Relaxed structures: I4/mmm NbGa3(112) on P2/c YTaO4(001)

1 cell of NbGa3(112) on 1 of YTaO4(001), with [11-1] along [100]; the film is strained by +1.6% and +0.1% in the plane and −0.1% along its normal. The learned potential PET-MAD placed the film on the substrate, for up to three pairs of terminations. DFT then relaxed up to 6 Å on each side of the interface, with the rest of the substrate held and the rest of the film rigid, and the same atoms of each slab alone.

The interface (18 Ga, 6 Nb, 28 O, 7 Ta and 7 Y atoms), relaxed in r2SCAN+rVV10:
66
Lattice="5.1082 0 0 0 5.4317 0 0 0 44.8" pbc="T T F"
O 0.202 2.719 6.658
O 3.307 0.319 6.829
Ta 4.409 1.507 7.705
Y 1.83 4.14 7.748
O 0.621 0.375 8.457
O 3.093 2.471 8.797
O 0.446 2.992 9.268
O 3.041 5.033 9.522
Y 1.645 1.291 10.348
Ta 4.214 3.819 10.359
O 0.248 5.043 11.166
O 2.868 3.033 11.573
O 0.135 2.419 11.784
O 2.726 0.444 12.201
Ta 3.907 1.658 12.993
Y 1.353 4.16 12.993
O 5.089 0.444 13.786
O 2.576 2.378 14.268
O 4.938 3.053 14.348
O 2.425 4.988 14.83
Y 1.053 1.271 15.622
Ta 3.607 3.774 15.622
O 4.788 4.988 16.415
O 2.275 3.053 16.897
O 4.637 2.378 16.977
O 2.124 0.444 17.459
Ta 3.306 1.658 18.252
Y 0.752 4.16 18.252
O 4.488 0.444 19.044
O 1.971 2.408 19.485
O 4.348 3.029 19.657
O 1.836 5.017 20.087
Y 0.464 1.29 20.9
Ta 3.001 3.796 20.879
O 4.19 5.027 21.647
O 1.68 2.975 22.041
O 4.07 2.473 22.411
O 1.571 0.375 22.769
Y 0.2 4.178 23.463
Ta 2.728 1.611 23.569
O 3.986 0.367 24.235
O 1.375 2.606 24.533
Ga 3.774 3.151 26.134
Ga 1.269 1.81 26.331
Nb 3.821 0.45 26.364
Ga 1.331 4.671 26.424
Ga 2.418 0.473 28.647
Ga 4.975 1.861 28.611
Nb 2.44 3.184 28.585
Ga 4.974 4.554 28.6
Nb 1.055 0.5 30.917
Ga 3.615 1.858 30.915
Ga 1.063 3.215 30.884
Ga 3.622 4.577 30.909
Ga 4.771 0.506 33.179
Ga 2.217 1.864 33.179
Nb 4.771 3.221 33.179
Ga 2.217 4.58 33.179
Ga 3.442 3.218 35.441
Nb 3.366 0.503 35.47
Ga 0.83 1.836 35.488
Ga 0.832 4.597 35.484
Nb 1.997 3.219 37.596
Ga 4.517 1.928 37.757
Ga 4.515 4.52 37.75
Ga 1.956 0.501 38.086

The strained slab of I4/mmm NbGa3(112) alone (18 Ga and 6 Nb atoms), relaxed in r2SCAN+rVV10:
24
Lattice="5.1082 0 0 0 5.4317 0 0 0 25.6" pbc="T T F"
Ga 3.844 3.244 6.798
Ga 1.313 1.826 7.082
Ga 1.314 4.662 7.082
Nb 3.821 0.528 7.227
Ga 2.365 0.527 9.38
Ga 4.988 1.9 9.351
Nb 2.457 3.243 9.367
Ga 4.988 4.587 9.351
Ga 3.617 1.884 11.648
Ga 1.054 3.243 11.625
Ga 3.617 4.601 11.648
Nb 1.061 0.527 11.687
Ga 4.782 0.527 13.931
Ga 2.228 1.885 13.931
Nb 4.782 3.243 13.931
Ga 2.228 4.601 13.931
Nb 3.377 0.524 16.222
Ga 0.841 1.858 16.24
Ga 3.452 3.239 16.193
Ga 0.842 4.618 16.236
Nb 2.007 3.24 18.348
Ga 4.527 1.949 18.509
Ga 4.525 4.541 18.502
Ga 1.966 0.522 18.838
